Relaxed structures from a DFT study of an O vacancy near the interface of amorphous Al2O3 on amorphous InGaZn4O7

They can include metastable forms and reference structures, such as a clean host or a free molecule. Learned potentials proposed many of the starting structures, and made any amorphous part.

A periodic cell (Al104Ga22In22O309Zn88, charge +2), relaxed in HSE06:
545
Lattice="11 11 0 -11 11 0 0 0 25.5228" pbc="T T T"
Al 3.677 12.328 0.003
O -5.226 14.978 0.015
Al -7.256 12.416 0.103
O -2.356 7.784 0.162
Zn 0.537 12.21 0.172
O 5.584 14.771 0.186
O -2.609 18.535 0.185
Al -0.233 4.519 0.267
Zn 2.358 6.898 0.257
Zn 5.148 8.658 0.342
Zn 3.675 15.217 0.335
Zn -0.384 7.883 0.408
O -8.624 11.381 0.39
Zn -5.751 8.865 0.481
Ga 6.72 11.452 0.496
Ga -4.211 11.598 0.463
In -3.825 16.75 0.532
O 7.035 9.669 0.568
O -3.878 9.817 0.564
In -3.313 5.866 0.669
O 3.253 8.811 0.727
O -7.664 8.869 0.718
Zn -0.783 18.123 0.989
O 3.325 16.866 1.198
O 3.089 5.567 1.368
O -4.836 7.308 1.434
Zn 8.683 13.286 1.402
Zn -2.234 13.378 1.399
O 5.978 7.196 1.499
O 3.979 12.895 1.658
O -6.857 13.014 1.716
O 1.007 15.277 1.667
O -0.53 1.542 1.772
O -0.47 12.601 1.809
O -3.106 15.17 1.909
O -3.158 3.998 2.045
O -0.067 4.453 2.053
O 0.911 7.591 2.064
In 7.776 8.434 2.121
In -3.125 8.502 2.101
O 6.936 12.327 2.102
O -3.943 12.441 2.082
O 0.837 18.557 2.121
In -5.157 14.219 2.298
In 5.838 14.181 2.296
Zn 4.412 6.527 2.446
Zn -6.342 6.609 2.402
Zn 1.404 5.688 2.49
O -2.231 6.612 2.549
Zn -8.605 8.847 2.488
Zn 1.755 16.868 2.46
Zn 2.379 8.909 2.567
O -1.97 17.722 2.612
Zn 10.738 10.922 2.762
O 1.747 10.711 2.929
Zn -0.197 10.979 2.895
Ga -7.903 11.953 2.908
O -1.385 9.407 2.968
Ga 3.124 11.955 3.035
Zn 0.6 13.921 2.987
O -1.447 20.397 2.964
Zn 0.38 2.772 3.075
O -9.272 10.636 3.052
O -6.054 15.875 3.323
O 4.917 15.886 3.276
Zn -0.453 7.694 3.524
In -1.995 4.828 3.627
O 3.793 7.941 3.632
O -7.164 7.95 3.595
O -3.992 9.619 3.609
O 2.237 2.428 3.722
O 6.992 9.523 3.668
In -2.103 15.957 3.686
Zn -0.425 18.776 3.659
O 4.475 11.018 3.833
O -6.528 11.076 3.758
Zn -4.585 11.658 3.827
Zn 6.378 11.63 3.857
O 2.3 13.402 3.881
O -5.193 13.537 4.332
O -0.581 14.713 4.322
O 1.986 5.467 4.394
Zn -5.664 8.971 4.414
Zn 5.284 8.971 4.449
O 5.639 13.547 4.354
O 2.085 16.536 4.415
O -0.733 3.388 4.64
In 3.43 3.875 4.593
Ga -2.318 9.974 4.605
Ga 8.692 10.012 4.612
In 3.496 14.881 4.628
Zn -5.208 5.714 4.839
O 10.326 11.173 4.781
O 0.936 8.372 4.865
O -0.695 11.15 4.854
Zn -5.23 16.73 4.906
O 0.99 19.406 4.933
O -0.988 6.283 5.026
Zn -9.875 10.374 5.05
Zn 2.613 7.324 5.082
Zn 2.702 18.36 5.102
O -1.053 17.392 5.184
O -3.38 5.022 5.262
O -3.402 16.034 5.302
Zn 0.981 10.275 5.394
O -3.296 11.34 5.437
O 7.7 11.414 5.361
O -4.625 7.378 5.548
O 6.395 7.377 5.612
Zn -6.721 11.499 5.641
In 0.425 4.814 5.712
Zn 4.283 11.503 5.711
In 0.467 15.955 5.687
O -2.04 8.585 5.767
Zn -1.538 1.541 5.93
Ga -2.853 6.839 5.904
O -2.038 19.707 5.89
Ga -2.829 17.929 6.01
O -6.356 15.59 6.064
O 4.688 15.632 6.085
O -5.971 9.731 6.172
O 5.053 9.742 6.218
O -8.559 11.23 6.183
O 2.443 11.247 6.23
Zn -1.629 12.3 6.158
In -4.495 14.202 6.193
In 6.494 14.216 6.189
In -0.238 7.878 6.603
O 1.833 3.574 6.659
O 1.767 14.631 6.677
In -0.202 19.008 6.662
O -7.698 7.698 6.896
O 3.271 7.71 6.851
Zn -4.427 10.763 6.929
Zn 6.642 10.788 6.903
Zn 1.55 1.654 7.021
O -5.623 12.447 6.973
O 5.399 12.456 7.025
Zn 1.534 12.7 7.02
O 8.229 13.451 7.148
Zn -5.633 8.114 7.233
O -2.755 13.473 7.181
Zn 5.392 8.141 7.266
O 0.595 6.121 7.428
O 0.762 9.472 7.425
Zn -8.134 9.603 7.385
Zn 2.873 9.588 7.421
O 0.574 17.201 7.481
O -0.261 1.47 7.601
O 0.872 20.404 7.649
O -2.23 6.881 7.723
O -0.265 12.445 7.652
O -2.287 17.93 7.834
Zn 4.69 5.095 7.958
Zn 4.689 16.111 7.979
Zn 2.353 6.787 8.247
O -4.727 15.043 8.17
O 6.262 15.022 8.192
Zn 2.316 17.855 8.304
O -4.244 9.565 8.425
O 6.761 9.6 8.424
Ga 1.973 3.832 8.518
O -5.372 6.731 8.549
Ga 1.957 14.882 8.527
Zn -1.273 2.853 8.556
O 5.589 6.733 8.559
Zn -6.73 12.2 8.552
Zn 4.235 12.22 8.575
Zn -1.237 13.889 8.592
Zn 0.086 21.832 8.618
Zn 0.086 10.788 8.664
Zn -3.684 5.601 8.85
Zn -3.955 13.414 8.844
Zn 7.008 13.355 8.806
O -7.1 10.304 8.903
O 3.838 10.331 8.946
O -8.401 13.135 8.907
O 2.555 13.161 8.897
Zn -3.697 16.64 8.873
Zn -0.739 5.7 8.967
Zn -0.785 16.777 9.003
O 3.127 5.107 9.117
In -2.654 8.471 9.138
O 3.117 16.154 9.126
In 8.326 8.539 9.248
O 0.408 3.99 9.432
O -2.203 4.45 9.359
O 0.388 15.04 9.434
O -2.222 15.475 9.384
O -1.489 10.097 9.675
O 9.574 10.143 9.712
O 2.342 7.741 9.863
O -5.28 12.394 9.91
O 5.69 12.404 9.942
Zn 5.656 10.232 10.04
O 2.284 18.742 9.975
Zn -5.276 10.21 10.071
O -2.394 13.028 10.098
O 8.585 13.029 10.086
O -9.742 11.005 10.236
O -0.555 7.115 10.273
O 1.164 10.954 10.279
O -3.448 7.064 10.423
Zn -5.445 7.245 10.417
Zn 5.497 7.279 10.41
O -0.67 18.15 10.412
O -3.503 18.11 10.492
In -8.102 9.612 10.633
In 2.83 9.612 10.706
Ga -2.432 11.339 10.796
Ga 8.583 11.36 10.795
In -8.792 12.722 11.002
In 2.129 12.7 10.98
Ga -2.586 3.666 11.12
Ga 1.083 7.244 11.073
Ga -2.554 14.654 11.138
Zn 3.455 5.09 11.207
O -6.23 8.817 11.233
O 4.739 8.85 11.245
O 7.228 10.269 11.228
Zn 3.449 16.13 11.23
Ga 0.995 18.285 11.164
O -4.381 14.837 11.339
Zn 0.392 4.351 11.409
Zn -0.232 9.921 11.403
O -3.818 10.357 11.358
Ga -5.566 13.41 11.402
Ga 5.38 13.478 11.394
O 6.596 14.887 11.356
Zn 0.424 15.383 11.402
Zn -0.062 21.188 11.381
O 3.683 14.199 11.507
O -7.255 14.17 11.551
Zn -2.02 6.932 11.75
O -7.49 11.283 11.798
O 3.452 11.324 11.821
O -1.407 4.906 11.866
O 4.911 6.125 11.942
O -1.374 15.888 11.873
Zn -2.126 17.903 11.853
O 1.693 5.738 12.04
O -6.064 6.133 11.966
O 1.185 8.788 12.064
O 1.679 16.776 12.089
O 0.682 2.577 12.151
O -1.242 11.356 12.179
O 0.693 13.631 12.163
O 0.973 19.82 12.152
O 9.691 11.311 12.263
O -1.604 8.622 12.671
Zn -4.594 16.227 12.744
Zn -4.548 5.271 12.796
O -2.519 13.613 12.928
O 8.416 13.576 12.873
Zn -6.276 7.847 12.989
Zn 4.696 7.833 12.975
Zn -3.242 9.597 13.047
Zn 7.61 9.718 12.99
O -5.357 12.57 13.134
O 5.588 12.619 13.122
Ga -0.816 12.889 13.104
Ga -0.864 1.938 13.161
Al -6.881 11.494 13.412
Al 4.054 11.564 13.426
O -2.037 19.367 13.384
O -3.024 6.207 13.63
O -3.043 17.055 13.598
Zn 0.004 8.567 13.723
Zn -1.353 5.259 13.818
Zn -1.319 16.19 13.807
Zn -0.135 19.582 13.774
O 2.969 7.535 13.866
O 2.992 18.531 13.883
Al 1.993 6.054 14.022
Zn -6.744 14.232 14
Al 1.994 17.073 14.05
O -4.664 8.32 14.122
O 6.269 8.399 14.057
Ga -3.886 13.38 14.13
Ga 7.079 13.374 14.124
Zn 4.265 14.273 14.072
Zn 1.515 2.633 14.172
O 2.669 4.4 14.213
O 0.21 6.636 14.24
O -7.851 12.629 14.223
Zn 1.493 13.719 14.225
O -6.79 9.961 14.345
O 3.13 12.7 14.283
O -4.856 15.005 14.296
O 2.69 15.437 14.291
O 0.222 17.663 14.294
O -0.518 3.673 14.392
O 4.163 10.026 14.355
O 0.175 12.223 14.431
O 6.155 15.033 14.354
O 0.128 1.184 14.454
O -0.426 14.726 14.513
O -3.795 10.642 14.646
O 7.138 10.734 14.598
Al -3.284 18.482 14.664
Al 2.819 8.925 14.927
O 1.204 9.635 14.884
O 1.201 20.595 14.873
Al -3.455 7.29 14.984
Al -8.173 8.907 14.96
Al 5.739 9.808 15.231
Al -5.225 9.742 15.266
Al -10.691 10.939 15.598
Al 0.34 11.016 15.61
O -2 7.829 15.841
O -3.163 12.919 15.811
O 7.82 12.887 15.764
O 4.325 5.674 15.922
Al -5.118 15.823 15.945
O 1.83 6.002 15.995
O 9.648 10.291 15.963
O -1.311 10.429 15.997
Al -2.9 11.194 16.032
Al 8.113 11.17 15.978
O -4.195 17.488 16.003
Al -0.291 3.735 16.11
Al 2.965 4.381 16.11
Al 0.178 6.669 16.061
O -6.46 14.221 16.087
Al 5.886 15.743 16.075
O 4.356 16.681 16.072
O 1.86 17.013 16.062
Al 0.252 17.713 16.108
O -2.057 18.643 16.09
O 1.454 3.231 16.242
O 4.54 14.248 16.172
Al -0.249 14.858 16.227
Al 2.961 15.425 16.201
O -4.155 6.329 16.27
O 1.46 14.292 16.39
O -5.676 11.148 16.538
O -0.939 5.391 16.564
O -7.844 8.397 16.603
O 3.156 8.379 16.555
O 5.274 11.208 16.577
O -0.898 16.49 16.631
O -4.743 8.845 16.727
O 6.409 9.017 16.663
O -3.56 15.338 16.87
Al -2.665 16.93 16.887
O -3.634 4.112 17.001
Al -1.299 8.947 16.964
Al -6.171 12.777 17.043
O 0.296 8.158 17.051
O -10.18 11.515 17.096
O 0.812 11.618 17.116
Al 4.784 12.814 17.139
O 0.315 19.197 17.097
Al -1.308 19.911 17.084
O -1.169 2.833 17.266
Al 3.439 6.499 17.279
O -1.201 14.098 17.43
Al 3.492 17.482 17.441
Al 1.571 1.973 17.515
Al -2.523 5.38 17.515
Al 7.948 13.491 17.549
Al -3.039 13.723 17.493
Al 6.349 7.582 17.719
O -3.309 10.912 17.743
O 7.748 11.105 17.736
Al 1.554 13.035 17.651
Al -4.632 7.434 17.845
Al 1.889 8.603 17.798
O 3.087 4.712 17.882
O -7.737 12.521 17.866
Al 1.908 19.632 17.85
Al -4.968 10.203 17.977
Al 6.096 10.334 17.965
O 3.24 12.574 18.003
O 3.063 15.702 18.004
O -4.823 13.407 18.089
O 6.114 13.355 18.229
O 4.961 6.665 18.291
O -3.229 17.672 18.41
O -6.017 6.539 18.514
O -3.256 6.598 18.597
O 2.383 7.145 18.572
O -1.524 9.399 18.669
O 2.415 18.188 18.659
O -8.753 10.027 18.815
O 2.221 10.005 18.755
O -1.551 20.442 18.755
O 1.076 2.944 18.898
O 5.963 8.884 19.016
Al -0.821 3.095 19.105
O -1.862 4.585 19.074
O -5.073 8.806 19.131
O -2.226 12.847 19.077
O 1.012 13.925 19.101
Al -2.114 11.087 19.191
Al 3.346 11.283 19.197
Al -7.664 11.361 19.194
O 8.77 12.927 19.151
Al -0.885 14.067 19.232
O -5.906 11.162 19.28
O 5.102 11.163 19.337
Al 8.972 11.169 19.282
Al 2.467 4.166 19.409
Al -5.338 14.131 19.592
Al 2.479 15.205 19.556
Al 5.713 14.142 19.724
O -4.708 15.754 19.779
Al 5.075 5.991 19.915
O -1.971 15.371 19.913
O 1.115 5.269 20.038
O -7.109 14.086 20.033
Al -3.045 16.812 19.993
O -4.595 4.727 20.113
O 0.727 8.358 20.074
Al -0.997 8.472 20.052
O 1.115 16.325 20.086
O 0.687 19.396 20.081
O -0.229 0.34 20.23
Al -2.828 5.615 20.152
Al -5.877 5.946 20.173
O -0.251 11.206 20.232
O 3.917 14.165 20.224
Al -1.046 19.553 20.221
Al 2.008 6.917 20.279
Al -9.783 10.135 20.364
Al 1.233 10.061 20.37
Al 1.983 17.995 20.36
O -1.682 6.979 20.479
Al 5.018 8.697 20.5
O 3.522 5.582 20.568
Al -6.011 8.66 20.627
O -3.249 10.773 20.553
O 7.765 10.821 20.576
O -1.819 18.08 20.569
O 2.532 11.3 20.742
O -8.513 11.45 20.727
Al -4.895 11.365 20.809
O 3.493 16.624 20.763
O -0.469 3.072 20.945
O 3.293 8.358 20.907
Al 6.128 11.369 20.874
O 5.824 7.19 21.02
O -7.742 8.358 21.005
O -5.077 13.106 21.022
O 5.948 13.108 21.144
O -0.533 14.013 21.239
O -5.282 7.169 21.328
Al 0.6 4.369 21.426
Al 0.481 15.538 21.48
Al -0.247 1.473 21.64
O -1.454 9.16 21.638
O 5.316 9.991 21.645
Al -0.185 12.299 21.639
O -5.705 10.031 21.666
O -1.269 20.532 21.666
Al -6.725 13.635 21.756
Al -2.128 15.116 21.784
O -3.198 16.521 21.807
Al 4.394 13.648 21.901
O 2.211 3.741 22.038
O -2.643 5.541 22.037
O 1.841 6.619 22.099
Al -1.985 7.279 22.202
O -9.731 9.793 22.236
Al -2.59 10.432 22.209
O 1.99 14.93 22.235
O 1.714 17.708 22.238
O 1.054 9.912 22.307
Al 8.418 10.538 22.259
Al -1.949 17.809 22.34
Al 3.322 5.333 22.448
Al 2.483 11.156 22.495
Al -8.56 11.31 22.497
O -1.679 12.014 22.488
O 9.256 12.191 22.55
O -0.784 16.215 22.487
Al 3.146 16.434 22.608
Al 2.985 8.052 22.676
O -6.967 12.167 22.7
O -6.217 15.086 22.691
Al 2.61 19.379 22.699
O 3.969 12.182 22.786
O 1.2 12.408 22.778
O 1.122 1.525 22.875
Al 6.05 7.201 22.897
O 7.736 7.852 22.934
O 4.63 15.135 22.907
O -0.192 4.828 22.951
O 4.261 6.838 23.04
O -3.383 7.924 23.024
O -4.099 11.341 22.996
O 6.832 11.377 22.964
O -3.275 14.31 23.059
Al -5.101 7.285 23.178
Al -2.014 4.571 23.32
O -0.558 7.468 23.273
Al -0.34 9.271 23.333
O -0.636 18.671 23.277
Al -0.393 20.444 23.321
Al 5.164 10.506 23.393
Al -5.874 10.633 23.395
O 7.529 14.418 23.413
O 4.026 17.94 23.378
O 3.353 9.803 23.456
Al -2.965 12.637 23.5
Al 0.84 6.341 23.619
O -7.704 9.971 23.591
Al 7.898 12.702 23.552
Al 1.712 13.862 23.628
Al -4.756 15.225 23.691
Al 1.741 3.224 23.765
Al 0.667 17.622 23.802
O -1.989 9.929 23.877
O 8.9 9.953 23.931
O 5.847 8.829 24.037
Al 6.03 15.251 24.048
O 2.37 5.086 24.057
O -5.209 8.927 24.125
O -4.475 16.894 24.085
O 1.975 7.855 24.172
O -4.556 5.928 24.296
O 1.743 19.055 24.347
O 1.98 16.259 24.358
Al 7.741 8.764 24.502
Al -3.247 8.896 24.549
O -7.846 13.732 24.708
O 3.029 13.777 24.786
O 0.345 13.976 24.753
O 0.446 21.24 24.755
O 0.458 3.079 25.031
Al 2.175 9.547 24.965
O 0.354 9.55 25.04
O -1.872 4.733 25.097
Al -8.832 9.759 25.098
O 5.1 11.364 25.082
O -5.833 11.498 25.089
O -2.875 12.616 25.224
O -0.277 16.887 25.193
Zn 3.18 18.019 25.215
O 8.036 12.482 25.263
O 0.419 6.111 25.39
O 2.23 11.319 25.4
Zn 0.47 1.106 25.477
Zn 3.757 4.403 25.456
Al 0.718 15.519 25.508
